Relaxed structures from a DFT study of S on C's site in SiC (P63mc); 4H polytype, on the C site with 4 Si at 1.88 to 1.90 Å

They can include metastable forms, forms that only their symmetry keeps from distorting, and reference structures, such as a clean host or a free molecule. Many lattices were held, and may come from another functional. Learned potentials proposed many of the starting structures, and made any amorphous part.

A supercell with the defect (79 C, 1 S and 80 Si atoms), relaxed in r2SCAN:
160
Lattice="-6.1558 10.6622 0 7.6948 -2.6655 -10.0772 -12.3116 -5.3311 0" pbc="T T T"
Si -3.072 -0.016 -10.072
Si 0.028 -0.035 -10.072
Si -7.734 2.655 -10.076
Si 1.572 2.658 -10.072
Si 0.003 5.338 -10.072
Si 3.072 5.328 -10.076
Si 1.604 -2.677 -10.037
Si 4.564 -2.664 -10.039
Si -4.818 2.543 -9.997
Si -1.331 2.539 -9.994
Si -3.077 5.964 -9.84
C -6.153 -5.319 -8.192
C -3.078 -5.334 -8.192
C -7.696 -2.666 -8.192
C -4.616 -2.662 -8.194
C -1.543 -2.667 -8.192
C 1.504 -2.635 -8.154
C 4.655 -2.633 -8.155
C -9.236 -0.001 -8.188
C -6.164 -0.008 -8.19
C -3.075 -0.001 -8.192
C 0.002 0.005 -8.184
C 3.077 0 -8.188
C -4.637 2.648 -8.166
C -10.77 2.663 -8.189
C -7.701 2.661 -8.189
C -1.519 2.652 -8.163
C 1.546 2.667 -8.184
C -6.152 5.333 -8.192
C -0.003 5.332 -8.185
C -3.074 5.3 -8.113
Si -4.622 -6.223 -7.569
Si -6.156 -3.55 -7.57
Si -3.077 -3.554 -7.572
Si -0.003 -3.542 -7.553
Si -7.703 -0.895 -7.556
Si -4.618 -0.888 -7.566
Si -1.532 -0.894 -7.559
Si 4.624 -0.88 -7.555
Si -9.241 1.776 -7.558
Si -3.076 1.768 -7.553
Si 3.08 1.773 -7.556
Si -7.692 4.441 -7.567
Si 1.538 4.443 -7.554
Si -3.078 7.139 -7.626
Si 1.532 -0.883 -7.542
Si -6.182 1.76 -7.538
Si 0.024 1.764 -7.534
Si -4.618 4.443 -7.549
Si -1.537 4.442 -7.542
Si 0 7.12 -7.548
C -7.706 -6.214 -5.663
C -9.237 -3.554 -5.664
C -3.078 -3.554 -5.676
C -6.158 -3.55 -5.674
C -10.773 -0.889 -5.659
C -7.697 -0.889 -5.663
C -4.617 -0.877 -5.677
C -1.54 -0.888 -5.665
C -12.312 1.774 -5.654
C -9.236 1.776 -5.661
C -6.161 1.774 -5.657
C -3.078 1.781 -5.667
C 0.001 1.776 -5.65
C -10.776 4.441 -5.671
C -7.688 4.435 -5.674
C -4.623 4.443 -5.663
C -1.534 4.441 -5.653
C -6.159 7.105 -5.66
C -3.082 7.121 -5.675
C 1.536 -0.881 -5.65
Si -6.172 -5.336 -5.076
Si -4.617 -2.649 -5.077
Si -9.222 5.323 -5.081
Si -3.079 5.347 -5.054
Si -10.771 -2.664 -5.034
Si -7.701 -2.666 -5.047
Si -1.535 -2.668 -5.047
Si -12.31 -0.001 -5.032
Si -9.234 -0.001 -5.035
Si -6.158 -0.001 -5.037
Si -3.075 0.003 -5.041
Si -0.002 -0.001 -5.029
Si 3.072 0.003 -5.035
Si -10.776 2.663 -5.041
Si -7.697 2.662 -5.037
Si -4.617 2.671 -5.042
Si -1.538 2.669 -5.032
Si -6.153 5.331 -5.041
Si -4.611 7.996 -5.045
Si -1.551 7.993 -5.049
C -7.7 -2.67 -3.16
C -4.616 -2.651 -3.186
C -6.152 -0.003 -3.156
C -3.08 0 -3.158
C -13.853 2.665 -3.153
C -7.691 2.662 -3.15
C -4.615 2.669 -3.164
C -12.327 5.322 -3.178
C -9.216 5.319 -3.182
C -6.154 5.327 -3.151
C -3.078 5.332 -3.158
C -7.693 7.992 -3.16
C -4.621 7.995 -3.15
C -9.239 -5.333 -3.146
C -10.774 -2.667 -3.147
C -12.309 -0.001 -3.145
C -9.23 -0.001 -3.146
C -0.007 -0.002 -3.143
C -10.771 2.665 -3.146
C -1.541 2.663 -3.147
Si -10.77 6.217 -2.76
Si -10.781 -4.445 -2.516
Si -7.707 -4.441 -2.529
Si -12.313 -1.78 -2.516
Si -9.235 -1.779 -2.517
Si -6.166 -1.777 -2.526
Si -3.066 -1.774 -2.526
Si -13.852 0.884 -2.525
Si -10.769 0.882 -2.516
Si -7.686 0.882 -2.504
Si -4.615 0.897 -2.523
Si -1.545 0.888 -2.503
Si -15.395 3.549 -2.522
Si -12.317 3.542 -2.53
Si -9.226 3.541 -2.527
Si -6.149 3.551 -2.52
Si -3.078 3.556 -2.523
Si -7.681 6.221 -2.531
Si -4.612 6.219 -2.523
Si -6.156 8.883 -2.517
C -6.214 -1.768 -0.662
C -4.616 0.933 -0.651
C -9.173 8.902 -0.658
C -10.789 -4.445 -0.624
C -12.311 -1.777 -0.624
C -9.237 -1.783 -0.624
C -13.85 0.875 -0.629
C -10.765 0.884 -0.624
C -7.675 0.88 -0.615
C -1.551 0.895 -0.615
C -15.395 3.546 -0.626
C -12.327 3.518 -0.627
C -9.215 3.521 -0.628
C -6.151 3.555 -0.624
C -3.075 3.558 -0.627
C -13.883 6.21 -0.626
C -7.661 6.215 -0.627
C -4.605 6.219 -0.626
S -10.767 6.283 -0.597
C -6.155 8.881 -0.622
Si -10.777 -2.666 -0.002
Si -7.698 -2.661 0
Si -12.306 -0.005 -0.005
Si -9.216 -0.002 -0.001
Si -0.023 0 0
Si -13.875 2.632 -0.001
Si -4.611 2.671 -0.005
Si -1.54 2.663 -0.003
Si -3.073 5.323 -0.002

A supercell with the defect (79 C, 1 S and 80 Si atoms, charge +2), relaxed in r2SCAN:
160
Lattice="-6.1558 10.6622 0 7.6948 -2.6655 -10.0772 -12.3116 -5.3311 0" pbc="T T T"
Si -6.15 -5.333 -10.073
Si -0.003 -5.333 -10.075
Si -1.539 -2.667 -10.075
Si 1.54 -2.666 -10.072
Si 4.62 -2.665 -10.076
Si -3.08 -0.003 -10.074
Si 0.001 0 -10.071
Si 3.079 -0.001 -10.072
Si -1.532 2.671 -10.074
Si 1.541 2.668 -10.076
Si -3.069 5.333 -10.074
C -6.155 -5.331 -8.188
C -3.081 -5.331 -8.192
C -7.693 -2.667 -8.189
C -4.618 -2.668 -8.192
C -1.539 -2.665 -8.188
C 1.538 -2.666 -8.188
C 4.617 -2.664 -8.191
C -9.233 0.001 -8.186
C -6.156 -0.021 -8.222
C -3.08 0.001 -8.181
C 0 0.001 -8.187
C 3.077 -0.001 -8.189
C -10.775 2.668 -8.193
C -7.714 2.676 -8.223
C -4.597 2.677 -8.221
C -1.535 2.67 -8.187
C 1.541 2.667 -8.19
C -6.157 5.329 -8.181
C -3.072 5.332 -8.187
C 0.003 5.333 -8.19
Si -6.157 1.778 -7.86
Si -4.621 -6.218 -7.561
Si -6.156 -3.558 -7.561
Si -3.077 -3.554 -7.564
Si 0 -3.549 -7.557
Si -7.704 -0.899 -7.572
Si -4.611 -0.899 -7.571
Si -1.535 -0.89 -7.557
Si 1.538 -0.889 -7.558
Si 4.616 -0.888 -7.559
Si -9.249 1.776 -7.574
Si -3.063 1.778 -7.571
Si 0.005 1.777 -7.56
Si 3.076 1.773 -7.562
Si -1.533 4.447 -7.558
Si 1.536 4.441 -7.559
Si -7.702 4.454 -7.572
Si -4.61 4.457 -7.571
Si -3.077 7.114 -7.561
Si -0.004 7.109 -7.563
C -7.698 -6.217 -5.665
C -9.241 -3.566 -5.667
C -6.156 -3.557 -5.664
C -3.074 -3.55 -5.668
C -10.771 -0.888 -5.665
C -7.713 -0.917 -5.665
C -4.602 -0.912 -5.665
C -1.54 -0.887 -5.664
C 1.534 -0.892 -5.665
C -12.326 1.776 -5.667
C -9.268 1.776 -5.666
S -6.155 1.779 -5.666
C -3.043 1.778 -5.665
C 0.014 1.775 -5.666
C -10.777 4.445 -5.663
C -1.533 4.446 -5.662
C -7.71 4.468 -5.665
C -4.6 4.473 -5.665
C -6.158 7.108 -5.664
C -3.078 7.122 -5.667
Si -6.163 -5.333 -5.04
Si -10.766 -2.666 -5.039
Si -7.711 -2.707 -5.036
Si -4.606 -2.698 -5.035
Si -1.535 -2.663 -5.036
Si -12.307 0.003 -5.038
Si -9.248 -0.008 -5.026
Si -3.063 -0.006 -5.026
Si 0.004 -0.001 -5.039
Si 3.072 -0.009 -5.041
Si -10.817 2.672 -5.036
Si -1.492 2.673 -5.034
Si -6.155 5.347 -5.026
Si -9.257 5.358 -5.035
Si -3.049 5.368 -5.036
Si -4.619 8 -5.039
Si -1.544 8.006 -5.041
Si -6.158 -0.276 -4.937
Si -7.936 2.802 -4.937
Si -4.373 2.807 -4.937
C -9.237 -5.333 -3.154
C -10.77 -2.665 -3.154
C -12.308 0 -3.152
C -0.002 -0.001 -3.154
C -13.852 2.665 -3.153
C -12.311 5.331 -3.151
C -7.694 7.996 -3.151
C -4.619 7.995 -3.153
C -7.696 -2.67 -3.149
C -4.616 -2.667 -3.149
C -9.236 -0.002 -3.147
C -6.157 -0.018 -3.118
C -3.075 -0.001 -3.149
C -10.776 2.666 -3.149
C -7.709 2.673 -3.118
C -4.601 2.674 -3.119
C -1.532 2.667 -3.148
C -9.234 5.332 -3.149
C -6.155 5.333 -3.148
C -3.074 5.333 -3.15
Si -10.777 -4.442 -2.53
Si -7.699 -4.449 -2.526
Si -12.303 -1.776 -2.517
Si -9.235 -1.784 -2.515
Si -6.156 -1.81 -2.486
Si -3.073 -1.781 -2.514
Si -13.844 0.888 -2.525
Si -10.777 0.888 -2.514
Si -7.711 0.878 -2.503
Si -4.599 0.878 -2.505
Si -1.531 0.888 -2.515
Si -15.394 3.551 -2.529
Si -12.316 3.554 -2.525
Si -9.261 3.569 -2.485
Si -6.154 3.572 -2.504
Si -3.047 3.569 -2.486
Si -10.771 6.22 -2.521
Si -7.695 6.225 -2.514
Si -4.612 6.225 -2.516
Si -6.155 8.885 -2.519
C -10.783 -4.437 -0.638
C -12.309 -1.777 -0.625
C -9.232 -1.778 -0.622
C -6.155 -1.784 -0.608
C -13.848 0.877 -0.635
C -10.771 0.889 -0.621
C -7.693 0.888 -0.621
C -4.617 0.888 -0.623
C -1.54 0.89 -0.625
C -15.391 3.552 -0.634
C -12.31 3.553 -0.631
C -9.237 3.557 -0.608
C -6.155 3.553 -0.622
C -3.072 3.554 -0.61
C -13.851 6.219 -0.631
C -10.76 6.226 -0.632
C -7.691 6.22 -0.624
C -4.614 6.219 -0.623
C -9.231 8.886 -0.624
C -6.154 8.886 -0.625
Si -10.775 -2.664 -0.005
Si -12.309 -0.004 -0.004
Si -0.004 0 -0.006
Si -13.852 2.646 -0.047
Si -15.408 5.339 -0.048
Si -12.295 5.34 -0.045
Si -3.078 5.331 0.001
Si -7.692 7.998 0
Si -4.619 7.996 -0.006
